Relaxed structures: amorphous Hf65Ba35 oxide

A learned potential made each cell by melting and quenching, and DFT then relaxed it at 0 K.

A cell of the glass, with its volume free (Ba13Hf24O61), relaxed in r2SCAN+rVV10:
98
Lattice="11.5173 0 0 0 11.5173 0 0 0 11.5173" pbc="T T T"
Hf 8.994 2.23 0.031
O 6.167 6.73 0.237
O 6.731 9.344 0.273
O 7.957 0.471 0.355
Hf 2.656 5.563 0.636
O 0.822 6.312 0.584
O 7.162 3.426 0.726
O 1.967 3.664 0.703
O 4.733 1.541 0.865
Hf 6.107 11.308 0.916
O 9.081 6.336 0.956
Hf 1.241 8.507 1.05
O 10.776 8.563 1.11
O 3.286 7.585 1.154
O 1.364 10.457 1.22
Hf 5.199 8.202 1.338
Hf 3.813 3.13 1.896
Ba 10.817 4.498 1.922
O 4.825 10.093 1.925
Ba 10.305 11.073 1.88
O 9.23 2.251 2
O 3.316 5.195 2.505
O 6.73 0.577 2.706
Hf 7.334 2.601 2.836
O 5.42 3.324 2.989
O 5.424 7.344 3.048
O 1.499 8.06 3.077
O 2.767 2.077 3.188
Ba 8.35 7.148 3.274
Ba 2.677 10.811 3.336
O 8.198 4.42 3.435
Hf 3.415 6.968 3.715
O 0.288 0.468 3.762
O 11.247 3.302 4.033
O 10.05 9.149 4.061
O 10.82 6.271 4.527
Hf 1.182 1.985 4.59
Hf 0.122 8.189 4.72
O 3.947 8.727 4.656
O 7.241 2.304 4.829
Ba 6.063 11.238 5.091
O 4.075 5.776 5.189
Ba 4.431 3.08 5.445
O 1.84 4.018 5.357
Hf 7.939 4.227 5.417
O 1.903 7.147 5.362
O 1.258 9.794 5.413
Hf 11.343 4.62 5.485
O 7.761 6.204 5.604
Ba 10.28 11.164 5.794
O 2.68 1.072 5.854
Hf 2.777 8.88 6.319
O 0.186 1.724 6.37
O 9.629 4.145 6.454
Ba 5.727 7.333 6.508
Hf 2.508 5.543 6.58
O 6.599 3.882 6.903
O 10.963 8.471 6.904
O 4.48 9.792 7.018
O 8.397 1.099 7.325
O 0.57 5.345 7.26
O 5.631 0.72 7.372
O 3.231 7.226 7.533
Hf 1.655 0.797 7.621
Ba 9.388 6.595 7.627
O 3.642 4.517 7.807
Hf 6.819 2.198 7.932
O 2.07 9.254 8.215
O 0.05 11.082 8.205
Ba 10.272 2.394 8.374
O 6.781 9.407 8.589
Hf 0.132 9.071 8.731
Hf 4.881 10.858 8.713
O 3.104 0.135 8.912
O 1.3 2.25 8.854
O 5.088 2.773 9.096
O 5.269 6.853 9.081
Hf 3.147 7.957 9.448
Hf 4.705 4.875 9.452
O 11.13 6.99 9.459
Ba 8.5 11.05 9.522
O 7.701 2.159 9.793
O 6.676 4.627 9.807
Ba 0.711 4.654 9.752
O 8.265 7.049 10.056
Hf 6.496 8.127 10.075
O 4.543 9.182 10.149
O 10.12 9.291 10.074
O 3.001 6.003 10.165
O 5.744 0.322 10.374
O 1.514 8.554 10.508
Hf 5.848 2.467 10.868
O 9.47 4.17 10.879
O 10.634 1.359 10.97
Ba 1.809 0.977 11.103
Hf 10.084 7.518 11.065
O 4.449 4.08 11.413
Hf 7.712 5.282 11.357

A cell of the glass, with its volume free (Ba13Hf25O63), relaxed in r2SCAN+rVV10:
101
Lattice="11.658 0 0 0 11.658 0 0 0 11.658" pbc="T T T"
O 7.972 5.538 0.114
O 7.714 2.718 0.156
O 9.984 7.607 0.562
O 2.933 9.813 0.875
O 0.29 10.232 0.868
O 5.293 3.66 1.087
Hf 10.035 5.763 1.323
O 5.649 10.081 1.442
O 9.619 3.695 1.505
Ba 1.033 3.204 1.595
Hf 7.279 4.194 1.602
Hf 4.14 5.413 1.705
O 2.496 1.003 1.812
O 3.355 7.263 1.937
O 7.825 8.477 2.002
Hf 1.673 10.945 2.139
O 7.307 0.491 2.237
O 6.052 5.895 2.302
Hf 4.155 9.055 2.282
O 8.54 5.627 2.705
O 11.382 6.236 2.693
Ba 10.525 8.918 2.773
O 3.023 4.338 2.853
Hf 7.048 10.368 2.897
Ba 4.835 1.538 3.406
O 7.09 3.274 3.412
Ba 9.353 1.659 3.502
Hf 7.319 7.086 3.482
O 2.765 9.852 3.477
O 0.179 11.446 3.465
O 11.373 3.536 3.82
O 8.915 10.612 3.771
O 5.411 8.29 3.876
O 5.765 10.895 4.345
Hf 10.674 5.261 4.498
Ba 2.134 7.368 4.524
O 9.309 6.995 4.69
O 7.613 8.682 5.015
Ba 2.15 3.695 5.169
O 6.857 6.036 5.197
Hf 7.329 3.834 5.316
Hf 0.163 11.417 5.413
O 9.232 4.344 5.619
O 0.546 5.67 5.578
Hf 5.763 9.375 5.697
O 10.939 9.482 5.696
Hf 8.948 10.228 5.728
O 3.75 1.567 5.833
O 3.592 5.923 5.9
O 9.932 0.272 5.958
O 7.672 2.084 6.034
O 0.692 1.575 6.062
O 5.586 3.914 6.347
O 1.839 10.845 6.279
Hf 8.344 7.052 6.512
Hf 5.369 5.845 6.668
O 7.142 10.622 6.728
O 1.485 8.051 6.903
O 4.207 8.984 6.949
Hf 2.379 1.098 7.155
O 6.455 7.933 7.214
Ba 9.856 2.38 7.391
O 10.129 6.569 7.363
O 9.123 8.971 7.488
O 7.421 5.581 7.644
Hf 11.302 8.325 7.554
Ba 5.749 1.589 7.713
Hf 2.457 9.652 7.814
O 2.485 2.96 8.1
Ba 2.2 5.784 8.134
O 3.413 11.418 8.27
O 4.769 6.263 8.522
O 0.489 9.762 8.647
O 11.625 4.193 8.665
Hf 7.811 10.14 8.69
O 0.914 0.897 8.872
Hf 5.112 8.228 8.928
O 8.44 0.269 9.015
Hf 10.416 5.746 9.245
O 0.179 7.14 9.26
O 5.957 10.042 9.32
O 8.858 4.218 9.445
Hf 1.033 2.706 9.535
O 3.216 8.632 9.48
Hf 7.142 5.509 9.632
O 5.795 4.07 9.719
O 8.82 6.928 9.773
O 6.357 7.374 10.393
Ba 10.818 11.147 10.368
O 4.922 1.543 10.512
O 8.467 9.63 10.614
O 10.987 2.117 10.797
Ba 3.078 11.643 10.751
Hf 4.41 3.402 10.943
O 2.4 2.74 10.954
Hf 9.479 3.341 11.164
O 10.836 5.022 11.235
Ba 6.87 0.304 11.409
O 3.435 5.213 11.525
Ba 1.558 7.865 11.47
Hf 8.128 7.885 11.46

A cell of the glass, with its volume free (Ba13Hf24O61), relaxed in r2SCAN+rVV10:
98
Lattice="11.4032 0 0 0 11.4032 0 0 0 11.4032" pbc="T T T"
Hf 0.944 5.438 0.08
O 2.715 8.998 0.108
Hf 1.022 10.357 0.173
O 5.33 7.709 0.497
O 0.729 0.994 0.578
O 1.42 3.544 0.571
O 9.899 2.729 0.702
O 7.574 0.45 0.843
O 10.271 5.411 0.918
Hf 2.849 1.561 1.042
O 6.732 3.061 1.164
O 2.366 6.321 1.203
Hf 10.223 7.554 1.345
Hf 8.472 4 1.354
O 0.054 9.123 1.489
O 4.793 1.026 1.605
O 7.11 5.721 1.56
Ba 9.885 0.26 2.056
Ba 4.803 9.774 2.124
Ba 4.547 4.333 2.189
O 8.603 8.348 2.299
O 2.307 11.088 2.282
Hf 6.64 1.347 2.352
O 2.594 2.353 2.912
Ba 0.136 3.311 2.936
O 8.418 2.455 3.064
O 10.87 6.76 3.08
O 8.891 4.922 3.268
Hf 7.641 6.642 3.284
O 7.258 11.021 3.345
Ba 1.395 8.36 3.745
O 6.411 8.118 3.85
Hf 2.341 0.632 4.033
O 5.864 2.635 3.983
O 3.866 8.397 4.024
Hf 8.174 9.452 4.148
O 0.371 1.137 4.301
O 6.438 5.355 4.318
O 3.678 5.455 4.292
O 10.057 10.125 4.332
O 4.361 0.371 4.526
Hf 7.666 3.668 4.547
Hf 10.326 5.989 4.917
Hf 4.838 6.91 4.866
O 8.764 7.425 4.881
O 0.092 4.367 5.096
O 1.709 10.501 5.282
Hf 5.056 1.826 5.678
Hf 11.186 11.136 5.719
O 8.871 4.628 5.865
O 0.259 6.986 5.92
O 7.557 10.045 5.976
O 3.039 2.092 6.095
O 9.58 0.994 6.199
O 7.125 2.515 6.248
Ba 2.281 4.906 6.151
Ba 4.544 9.827 6.156
O 6.073 7.081 6.573
O 3.515 7.219 6.551
Hf 7.819 0.389 6.868
O 5.779 0.505 6.942
Ba 10.664 3.165 7.239
O 10.674 9.82 7.323
Ba 8.436 8.156 7.449
O 0.641 0.761 7.451
Hf 2.558 1.362 7.931
Ba 7.26 4.63 7.856
O 4.405 4.917 8.052
Hf 4.794 6.826 8.087
O 3.316 10.95 8.068
Ba 1.001 7.909 8.162
O 9.519 6.02 8.273
O 4.242 2.378 8.6
O 8.486 11.075 8.584
Hf 10.702 11.115 8.902
O 1.736 2.807 9.182
O 6.57 7.032 9.171
O 10.366 1.649 9.337
O 3.683 8.068 9.265
O 1.128 10.171 9.554
Hf 3.471 3.917 9.683
Hf 3.586 10.099 9.849
O 11.128 4.415 10.006
O 2.294 5.72 9.976
Hf 9.681 5.848 10.185
O 5.43 10.434 10.223
Ba 6.016 1.533 10.423
O 8.001 4.719 10.623
O 4.814 5.438 10.702
Hf 11.375 2.527 10.774
O 11.274 7.128 10.796
O 10.406 10.554 10.845
Ba 7.795 9.806 10.851
O 2.884 0.187 10.952
Hf 6.63 6.365 11.086
Hf 3.52 7.133 11.189
O 8.595 7.336 11.165
O 3.912 2.91 11.329
